Relaxed structures: Im-3m Na(110) on C2/m Ti8Se3(001)

7 cells of Na(110) on 2 of Ti8Se3(001), with [1-13] along [010]; the film is strained by +2.8% and −2.0% in the plane and +0.6% along its normal. The learned potential PET-MAD placed the film on the substrate, for up to three pairs of terminations. DFT then relaxed up to 6 Å on each side of the interface, with the rest of the substrate held and the rest of the film rigid, and the same atoms of each slab alone.

The interface (Na28Se24Ti64), relaxed in r2SCAN+rVV10:
116
Lattice="-6.8573 0 0 1.7143 -12.7163 0 0 0 40.32" pbc="T T F"
Se -3.433 -5.938 7.033
Se -0.004 -5.938 7.033
Ti -5.147 -7.859 7.171
Ti -1.718 -7.859 7.171
Ti -5.15 -1.325 7.336
Ti -1.722 -1.325 7.336
Ti -5.146 -11.745 7.484
Ti -1.717 -11.745 7.484
Se -3.431 -9.738 7.561
Se -0.002 -9.738 7.561
Ti -3.434 -3.561 8.112
Ti -0.006 -3.561 8.112
Ti -5.145 -5.871 9.058
Ti -1.716 -5.871 9.058
Ti -3.428 -1.071 9.409
Ti 0.001 -1.071 9.409
Ti -3.429 -11.517 9.597
Ti -0.001 -11.517 9.597
Ti -5.143 -9.227 9.612
Ti -1.715 -9.227 9.612
Ti -5.143 -3.235 10.189
Ti -1.714 -3.235 10.189
Se -3.429 -7.386 10.292
Se 0 -7.386 10.292
Se -5.143 -0.797 11.313
Se -1.714 -0.797 11.313
Ti -3.43 -4.958 11.351
Ti -0.001 -4.958 11.351
Ti -5.143 -11.641 11.873
Ti -1.714 -11.641 11.873
Ti -3.429 -9.353 12.003
Ti 0 -9.353 12.003
Ti -5.143 -7.101 12.204
Ti -1.714 -7.101 12.204
Ti -3.429 -2.35 12.49
Ti 0 -2.35 12.49
Ti -5.143 -4.501 13.41
Ti -1.714 -4.501 13.41
Se -3.429 -11.255 13.817
Se 0 -11.255 13.817
Ti -3.429 -6.652 14.307
Ti 0 -6.652 14.307
Ti -5.143 -9.341 14.374
Ti -1.714 -9.341 14.374
Se -5.143 -2.001 14.405
Se -1.714 -2.001 14.405
Ti -3.429 -0.09 14.979
Ti 0 -0.09 14.979
Ti -3.429 -3.428 15.819
Ti 0 -3.428 15.819
Se -5.143 -5.423 15.889
Se -1.714 -5.423 15.889
Se -3.429 -8.451 16.142
Se 0 -8.451 16.142
Ti -3.429 -11.052 16.521
Ti 0 -11.052 16.521
Ti -5.143 -1.249 16.908
Ti -1.714 -1.249 16.908
Ti -3.43 -6.353 17.668
Ti 0.004 -6.347 17.667
Ti -5.135 -9.112 17.948
Ti -1.716 -9.112 17.947
Ti -5.145 -4.135 18.169
Ti -1.717 -4.133 18.161
Ti -5.137 -12.386 18.368
Ti -1.721 -12.385 18.37
Se -3.432 -2.307 18.446
Se -0.001 -2.307 18.446
Ti 0.002 -10.768 19.47
Ti -3.428 -10.855 19.645
Se -3.424 -8.232 19.712
Se 0.007 -8.19 19.683
Ti -5.135 -6.356 19.927
Ti -1.724 -6.355 19.911
Ti -1.721 -1.352 20.162
Ti -5.146 -1.299 20.151
Ti -3.453 -4.06 20.48
Ti 0.008 -4.058 20.48
Ti -1.551 -12.091 21.231
Ti 1.542 -12.082 21.218
Ti -1.663 -9.243 21.35
Ti -5.159 -9.214 21.374
Ti -0.074 -7.068 22.031
Ti -3.405 -7.041 22.023
Se -3.465 -1.875 22.008
Se 0.015 -1.864 22.002
Se -1.725 -5.055 22.198
Se -5.167 -5.168 22.275
Na -3.426 -12.398 23.865
Na 0.26 -10.233 24.083
Na -5.252 -3.104 24.188
Na -1.745 -1.187 24.206
Na -2.881 -9.156 24.379
Na -5.467 -6.969 24.872
Na -2.048 -5.452 24.967
Na -1.33 -11.608 27.259
Na -6.594 -0.614 27.322
Na -3.404 -2.531 27.393
Na -4.551 -9.744 27.472
Na -0.88 -7.954 27.461
Na -0.121 -4.204 27.515
Na -3.956 -6.122 27.755
Na -3.087 -12.487 30.436
Na 0.586 -10.671 30.436
Na -2.598 -8.854 30.436
Na -5.781 -7.037 30.436
Na -2.108 -5.221 30.436
Na -5.292 -3.404 30.436
Na -1.618 -1.587 30.436
Na -1.25 -11.575 33.41
Na -4.434 -9.758 33.41
Na -0.761 -7.941 33.41
Na -3.944 -6.125 33.41
Na -0.271 -4.308 33.41
Na -3.455 -2.492 33.41
Na -6.638 -0.675 33.41

The strained slab of Im-3m Na(110) alone (Na28), relaxed in r2SCAN+rVV10:
28
Lattice="-6.8573 0 0 1.7143 -12.7163 0 0 0 22.4" pbc="T T F"
Na -3.115 -12.459 6.776
Na 0.559 -10.645 6.763
Na -2.624 -8.818 6.765
Na -5.815 -7.004 6.766
Na -2.139 -5.189 6.772
Na -5.318 -3.371 6.757
Na -1.643 -1.557 6.764
Na -1.255 -11.576 9.704
Na -4.444 -9.765 9.701
Na -0.776 -7.939 9.702
Na -3.958 -6.129 9.703
Na -0.28 -4.305 9.698
Na -3.476 -2.497 9.698
Na -6.66 -0.673 9.702
Na -3.095 -12.486 12.669
Na 0.579 -10.669 12.669
Na -2.605 -8.852 12.669
Na -5.789 -7.036 12.669
Na -2.115 -5.219 12.669
Na -5.299 -3.402 12.669
Na -1.625 -1.586 12.669
Na -1.258 -11.573 15.643
Na -4.442 -9.757 15.643
Na -0.768 -7.94 15.643
Na -3.952 -6.123 15.643
Na -0.278 -4.307 15.643
Na -3.462 -2.49 15.643
Na -6.646 -0.673 15.643

The interface (Na28Se24Ti64), relaxed in r2SCAN+rVV10:
116
Lattice="-6.8573 0 0 1.7143 -12.7163 0 0 0 40.32" pbc="T T F"
Se -5.147 -5.374 6.874
Se -1.718 -5.374 6.874
Se -3.429 -8.649 7.127
Se -0.001 -8.649 7.127
Ti -3.432 -3.486 7.115
Ti -0.003 -3.486 7.115
Ti -3.423 -11.079 7.74
Ti 0.005 -11.079 7.74
Ti -5.147 -1.3 7.806
Ti -1.718 -1.3 7.806
Ti -3.432 -6.448 8.519
Ti -0.003 -6.448 8.519
Ti -5.141 -9.188 8.962
Ti -1.713 -9.188 8.962
Ti -5.145 -4.157 9.202
Ti -1.717 -4.157 9.202
Ti -5.142 -12.397 9.405
Ti -1.713 -12.397 9.405
Se -3.43 -2.309 9.437
Se -0.002 -2.309 9.437
Se -3.429 -8.161 10.637
Se 0 -8.161 10.637
Ti -3.426 -10.87 10.743
Ti 0.003 -10.87 10.743
Ti -5.145 -6.324 10.909
Ti -1.717 -6.324 10.909
Ti -5.145 -1.31 11.126
Ti -1.716 -1.31 11.126
Ti -3.431 -4.091 11.475
Ti -0.002 -4.091 11.475
Ti -5.143 -9.192 12.176
Ti -1.714 -9.192 12.176
Ti -5.143 -12.105 12.563
Ti -1.714 -12.105 12.563
Se -3.429 -1.99 12.942
Se 0 -1.99 12.942
Se -5.143 -5.017 13.195
Se -1.714 -5.017 13.195
Ti -3.429 -7.012 13.265
Ti 0 -7.012 13.265
Ti -3.429 -10.351 14.105
Ti 0 -10.351 14.105
Se -5.143 -8.44 14.68
Se -1.714 -8.44 14.68
Ti -5.143 -1.1 14.71
Ti -1.714 -1.1 14.71
Ti -3.429 -3.789 14.777
Ti 0 -3.789 14.777
Se -5.143 -11.902 15.267
Se -1.714 -11.902 15.267
Ti -5.143 -5.94 15.674
Ti -1.714 -5.94 15.674
Ti -3.429 -8.091 16.594
Ti 0 -8.091 16.594
Ti -5.143 -3.339 16.88
Ti -1.714 -3.339 16.88
Ti -3.429 -1.088 17.081
Ti 0 -1.088 17.081
Ti -3.43 -11.517 17.18
Ti -0.002 -11.516 17.177
Ti -3.426 -5.519 17.727
Ti -0.001 -5.53 17.739
Se -5.141 -9.656 17.755
Se -1.72 -9.656 17.755
Se -3.426 -3.076 18.807
Se 0.002 -3.076 18.805
Ti -5.121 -7.192 18.973
Ti -1.739 -7.197 18.989
Ti -5.136 -11.612 19.526
Ti -1.719 -11.625 19.519
Ti -5.142 -1.226 19.474
Ti -1.708 -1.225 19.469
Ti -3.436 -9.362 19.699
Ti -0.005 -9.358 19.656
Ti -5.148 -4.587 20.063
Ti -1.701 -4.588 20.068
Ti 0.02 -6.904 21.009
Ti -3.452 -6.931 21.123
Se -3.427 -0.715 21.416
Se 0.016 -0.682 21.424
Ti -0.019 -11.432 21.739
Ti -5.237 -9.195 21.717
Ti -1.663 -9.134 21.714
Ti -3.385 -11.375 21.757
Se -3.422 -4.429 22.015
Se 0.008 -4.46 22.11
Ti -5.154 -2.478 22.134
Ti -1.687 -2.483 22.099
Na -0.358 -6.772 24.191
Na -4.908 -12.323 24.469
Na -3.871 -8.647 24.491
Na -3.33 -0.91 24.603
Na -0.78 -10.184 24.658
Na -3.626 -4.798 24.787
Na -0.085 -3.108 24.961
Na -2.788 -11.247 27.562
Na -2.23 -7.548 27.558
Na -5.543 -5.833 27.619
Na -4.932 -2.161 27.625
Na -1.304 -0.352 27.643
Na 0.947 -9.44 27.657
Na -1.839 -3.98 27.785
Na -4.606 -12.163 30.613
Na -0.933 -10.347 30.613
Na -4.116 -8.53 30.613
Na -0.443 -6.713 30.613
Na -3.626 -4.897 30.613
Na 0.047 -3.08 30.613
Na -3.137 -1.263 30.613
Na -2.769 -11.251 33.587
Na 0.904 -9.434 33.587
Na -2.279 -7.617 33.587
Na -5.463 -5.801 33.587
Na -1.789 -3.984 33.587
Na -4.973 -2.168 33.587
Na -1.3 -0.351 33.587

The interface (Na28Se24Ti64), relaxed in r2SCAN+rVV10:
116
Lattice="-6.8573 0 0 1.7143 -12.7163 0 0 0 40.32" pbc="T T F"
Se -3.427 -8.497 6.834
Se 0.001 -8.497 6.834
Ti -3.428 -10.996 7.396
Ti 0.001 -10.996 7.396
Ti -5.146 -1.071 7.543
Ti -1.717 -1.071 7.543
Ti -3.434 -6.457 8.365
Ti -0.005 -6.457 8.365
Ti -5.141 -9.162 8.663
Ti -1.712 -9.162 8.663
Ti -5.147 -4.18 8.801
Ti -1.719 -4.18 8.801
Ti -5.142 -12.363 9.028
Ti -1.714 -12.363 9.028
Se -3.431 -2.292 9.01
Se -0.003 -2.292 9.01
Ti -3.426 -10.884 10.4
Ti 0.003 -10.884 10.4
Se -3.427 -8.184 10.359
Se 0.002 -8.184 10.359
Ti -5.143 -6.319 10.555
Ti -1.714 -6.319 10.555
Ti -5.144 -1.305 10.745
Ti -1.716 -1.305 10.745
Ti -3.429 -4.08 11.061
Ti 0 -4.08 11.061
Ti -5.141 -9.2 11.869
Ti -1.712 -9.2 11.869
Ti -5.143 -12.105 12.205
Ti -1.714 -12.105 12.205
Se -3.429 -1.99 12.584
Se 0 -1.99 12.584
Se -5.143 -5.017 12.837
Se -1.714 -5.017 12.837
Ti -3.429 -7.012 12.907
Ti 0 -7.012 12.907
Ti -3.429 -10.351 13.747
Ti 0 -10.351 13.747
Se -5.143 -8.44 14.321
Se -1.714 -8.44 14.321
Ti -3.429 -3.789 14.419
Ti 0 -3.789 14.419
Ti -5.143 -1.1 14.352
Ti -1.714 -1.1 14.352
Se -5.143 -11.902 14.909
Se -1.714 -11.902 14.909
Ti -5.143 -5.94 15.316
Ti -1.714 -5.94 15.316
Ti -3.429 -8.091 16.236
Ti 0 -8.091 16.236
Ti -5.143 -3.339 16.522
Ti -1.714 -3.339 16.522
Ti -3.429 -1.088 16.723
Ti 0 -1.088 16.723
Ti -3.429 -11.516 16.853
Ti 0 -11.516 16.853
Ti -3.429 -5.524 17.363
Ti 0 -5.524 17.363
Se -5.143 -9.651 17.457
Se -1.714 -9.651 17.457
Se -3.43 -3.055 18.454
Se -0.001 -3.054 18.457
Ti -5.141 -7.223 18.584
Ti -1.717 -7.22 18.577
Ti -5.143 -1.2 19.131
Ti -1.717 -1.198 19.127
Ti -5.143 -11.638 19.182
Ti -1.715 -11.641 19.18
Ti -3.425 -9.403 19.361
Ti -0.003 -9.398 19.357
Ti -5.148 -4.561 19.7
Ti -1.708 -4.559 19.695
Ti -3.408 -6.691 20.641
Ti -0.019 -6.686 20.644
Se -3.431 -0.672 21.099
Se -0.002 -0.667 21.096
Ti -3.432 -11.35 21.372
Ti 0.005 -11.355 21.381
Ti -5.164 -8.924 21.397
Ti -1.69 -8.939 21.421
Se -0.013 -4.284 21.712
Se -3.415 -4.236 21.66
Ti -5.159 -2.397 21.934
Ti -1.7 -2.39 21.947
Ti -5.066 -5.913 22.605
Ti -1.795 -5.921 22.723
Se -3.43 -7.892 23.114
Se 0.024 -7.752 23.142
Na -3.481 -0.22 24.14
Na -0.077 -0.606 24.246
Na -5.004 -10.195 24.37
Na -1.529 -9.678 24.64
Na -0.019 -3.807 24.747
Na -3.497 -3.581 24.722
Na -4.976 -7.003 25.511
Na -1.991 -6.292 27.101
Na 0.121 -11.934 27.458
Na -5.159 -1.002 27.474
Na -3.114 -10.038 27.741
Na -1.868 -2.723 27.714
Na -5.451 -4.641 27.902
Na 0.533 -8.562 27.985
Na -4.84 -10.945 30.677
Na -1.167 -9.129 30.677
Na -4.35 -7.312 30.677
Na -0.677 -5.495 30.677
Na -3.861 -3.679 30.677
Na -0.187 -1.862 30.677
Na -3.371 -0.045 30.677
Na 0.181 -11.85 33.651
Na -3.003 -10.033 33.651
Na 0.67 -8.216 33.651
Na -2.513 -6.4 33.651
Na -5.697 -4.583 33.651
Na -2.024 -2.766 33.651
Na -5.207 -0.95 33.651
